Relaxed surfaces of ZnCdSb3As (P41)

Miller indices refer to the conventional cell with roughly a = 6.0 Å, c = 21.2 Å. A slab's termination, or an adsorbate's site, needn't be the most stable one. Unless it was free, the lattice is the bulk crystal's, which may come from another functional.

A (001) slab (4 As, 4 Cd, 12 Sb and 4 Zn atoms), relaxed in r2SCAN with the first 12 atoms held:
24
Lattice="5.9698 0 0 0 5.9698 0 0 0 33.3443" pbc="T T F"
Zn 5.104 1.062 12.442
Sb 1.086 5.181 12.495
Sb 0.008 3.098 13.999
Sb 3.211 0.205 14.09
As 4.099 4.192 15.549
Cd 2.177 2.341 15.65
Sb 0.789 1.086 17.747
Zn 4.908 5.104 17.694
Sb 2.872 0.008 19.251
Sb 5.765 3.211 19.342
As 1.778 4.099 20.801
Cd 3.629 2.177 20.902
Sb 5.019 4.739 6.988
Zn 0.795 0.549 7.775
Sb 3.164 5.884 8.738
Sb 0.136 2.841 8.843
As 4.176 1.849 10.295
Cd 2.334 3.769 10.413
Zn 0.887 4.944 22.944
Sb 4.895 0.815 23.002
Sb 0.072 2.863 24.512
Sb 2.753 5.817 24.608
Cd 3.564 3.355 25.711
As 1.691 1.602 26.209

A (110) slab (12 As, 12 Cd, 36 Sb and 12 Zn atoms), relaxed in r2SCAN:
72
Lattice="8.4425 0 0 0 21.0079 0 0 0 26.9119" pbc="T T F"
Sb 2.875 6.744 7.174
As 6.824 4.31 7.319
Cd 0.9 4.892 7.744
Zn 5.239 6.019 7.98
Sb 4.957 11.496 8.243
As 8.44 9.292 8.538
Sb 2.351 18.342 8.696
Sb 6.036 18.102 8.76
Sb 6.938 13.315 9.043
Cd 8.319 19.658 8.985
Zn 4.148 1.094 9.119
Sb 2.06 2.708 9.27
Sb 6.188 2.773 9.276
Sb 6.305 8.077 9.456
Sb 1.985 7.92 9.569
Sb 2.732 12.24 9.643
As 4.256 19.804 9.775
Zn 0.117 11.327 9.907
Sb 8.337 1.192 10.173
Cd 4.077 9.674 10.471
Sb 1.415 16.775 10.906
Zn 7.102 16.87 10.907
Cd 3.321 14.659 11.037
As 5.988 14.644 11.106
As 2.619 4.159 11.439
Cd 5.281 4.246 11.611
Zn 1.33 6.283 11.559
Sb 7.065 6.422 11.622
Cd 4.182 19.974 12.422
Sb 0.178 11.552 12.621
Zn 8.385 1.104 12.828
Sb 6.456 18.391 13.019
As 4.173 9.338 13.115
Sb 6.382 13.086 13.239
Sb 2.108 18.245 13.216
Sb 2.341 13.245 13.38
Sb 1.88 2.741 13.532
Sb 6.282 2.582 13.673
Sb 2.113 7.741 13.696
As 0.049 19.842 13.797
Sb 6.208 7.887 13.893
Zn 4.279 11.608 14.084
Sb 4.044 1.048 14.291
Cd 0.039 9.47 14.49
Cd 7.383 14.75 15.301
Sb 5.599 16.926 15.29
Zn 2.891 16.787 15.353
As 1.602 14.663 15.473
As 6.676 4.14 15.806
Cd 0.9 4.155 15.875
Sb 2.806 6.271 16.006
Zn 5.562 6.366 16.005
Cd 0.144 20.177 16.44
Sb 4.327 11.696 16.739
Zn 4.104 0.823 17.005
As 8.408 9.3 17.137
Sb 1.489 1.736 17.269
Sb 2.236 18.424 17.343
Sb 6.359 18.581 17.456
Sb 2.162 13.212 17.642
Sb 6.475 13.277 17.635
Zn 0.074 11.598 17.793
Sb 5.726 2.811 17.869
Cd 4.345 9.154 17.927
Sb 6.628 7.598 18.152
Sb 1.87 7.838 18.216
As 4.224 19.796 18.374
Sb 7.707 0.992 18.669
Zn 7.425 16.523 18.932
Cd 3.321 15.396 19.168
As 5.84 14.814 19.593
Sb 1.346 17.248 19.738

A (103) slab (12 As, 12 Cd, 36 Sb and 12 Zn atoms), relaxed in r2SCAN with the first 26 atoms held:
72
Lattice="5.9698 0 0 0 27.6057 0 0 0 27.7717" pbc="T T F"
Sb 2.872 13.962 11.496
Sb 0.205 0.076 11.733
Cd 2.177 8.862 11.928
Cd 2.341 1.934 11.958
Zn 1.062 25.2 12.104
Sb 1.086 4.431 12.263
Sb 3.211 6.289 12.541
Sb 5.962 19.817 12.723
Cd 3.793 21.564 13.219
Sb 4.883 17.321 13.333
As 4.192 0.611 13.355
Sb 5.181 23.974 13.625
Sb 5.765 12.236 13.661
Sb 3.098 25.818 13.78
As 1.778 13.922 13.932
Sb 0.789 9.644 14.243
As 1.871 20.286 14.562
Zn 0.866 16.08 14.707
Sb 0.008 4.224 14.823
As 4.099 6.113 14.996
Sb 2.759 17.889 15.124
Zn 5.104 1.718 15.363
Cd 3.629 12.753 15.46
Zn 4.908 8.337 15.694
Sb 2.872 10.089 16.039
Sb 0.205 23.809 16.276
Sb 5.796 4.126 6.766
Sb 1.129 8.383 7.596
Sb 3.491 10 7.84
Cd 1.913 5.68 7.879
Sb 0.193 23.714 7.945
Zn 0.87 2.138 8.001
Cd 1.989 12.177 8.417
Sb 4.765 21.327 8.427
As 4.174 4.585 8.808
Sb 5.185 0.291 9.047
Cd 4.094 25.249 9.024
Sb 5.783 16.602 9.125
Sb 3.16 2.187 9.295
Zn 0.771 20.412 9.838
Sb 0.517 13.906 9.924
As 1.869 24.209 10.007
Sb 0.109 8.109 10.194
As 4.127 9.952 10.411
As 1.354 18.144 10.46
Sb 2.857 21.842 10.519
Zn 5.125 5.647 10.805
Cd 3.534 16.671 10.938
Zn 4.881 12.147 11.172
Cd 2.182 4.972 16.478
Cd 2.277 25.78 16.467
Zn 0.892 21.284 16.637
Sb 1.06 0.637 16.912
Sb 3.265 2.419 17.127
Sb 0.044 15.899 17.274
Sb 4.75 20.031 17.64
As 4.029 24.19 17.725
Sb 4.855 13.437 17.877
Cd 3.691 17.392 17.91
Sb 5.799 8.322 18.198
As 1.787 10.025 18.475
Sb 2.931 21.83 18.512
Sb 0.822 5.721 18.829
Zn 1.165 12.409 18.782
Zn 5.028 26.01 18.891
As 1.747 16.303 19.282
Sb 0.169 0.61 19.599
As 3.955 2.139 19.615
Zn 4.513 4.528 19.69
Cd 3.433 8.32 19.732
Sb 2.894 14.034 19.908
Sb 2.676 5.984 20.947

A (101) slab (8 As, 8 Cd, 24 Sb and 8 Zn atoms), relaxed in r2SCAN with the first 20 atoms held:
48
Lattice="5.9698 0 0 0 21.8397 0 0 0 25.2703" pbc="T T F"
Zn 1.062 3.013 10.445
Sb 2.759 21.093 10.491
Zn 0.866 19.274 10.864
As 1.778 16.989 11.056
Cd 2.177 11.554 11.339
Sb 5.765 15.343 11.511
Sb 3.098 4.271 11.712
Zn 5.104 8.118 11.693
Sb 5.181 2.53 12.338
Cd 3.629 16.561 12.932
Cd 3.793 0.17 12.972
Sb 3.211 9.469 12.967
Sb 0.789 13.228 13.119
Sb 5.962 20.215 13.248
Sb 1.086 7.664 13.488
Cd 2.341 5.267 14.249
Sb 2.872 14.38 14.567
As 1.871 21.407 14.724
Sb 0.205 3.484 14.817
Sb 4.883 18.199 14.841
Sb 0.234 0.299 7.321
Sb 2.885 11.601 7.312
Sb 1.178 14.025 7.393
Sb 0.989 9.414 7.607
Cd 3.672 18.096 8.012
Cd 4.484 2.379 8.264
Sb 5.896 4.867 8.801
Cd 2.052 7.075 8.87
Sb 2.963 15.619 8.891
As 2.042 1.29 9.036
Sb 5.09 20.193 9.036
Zn 5.319 14.011 9.297
As 4.085 11.94 9.639
Sb 0.009 10.119 10.125
As 4.181 6.23 10.311
Zn 4.986 12.728 15.097
As 4.115 10.356 15.228
Sb 0.084 8.646 15.966
Zn 0.601 16.651 16.035
As 3.984 4.221 16.065
Zn 0.892 1.307 16.239
Zn 4.978 6.323 16.276
Cd 1.907 11.082 16.532
Sb 3.106 19.86 16.468
As 1.979 15.002 16.983
Sb 0.207 13.069 17.439
Sb 4.739 0.189 17.555
Sb 2.914 2.263 17.78
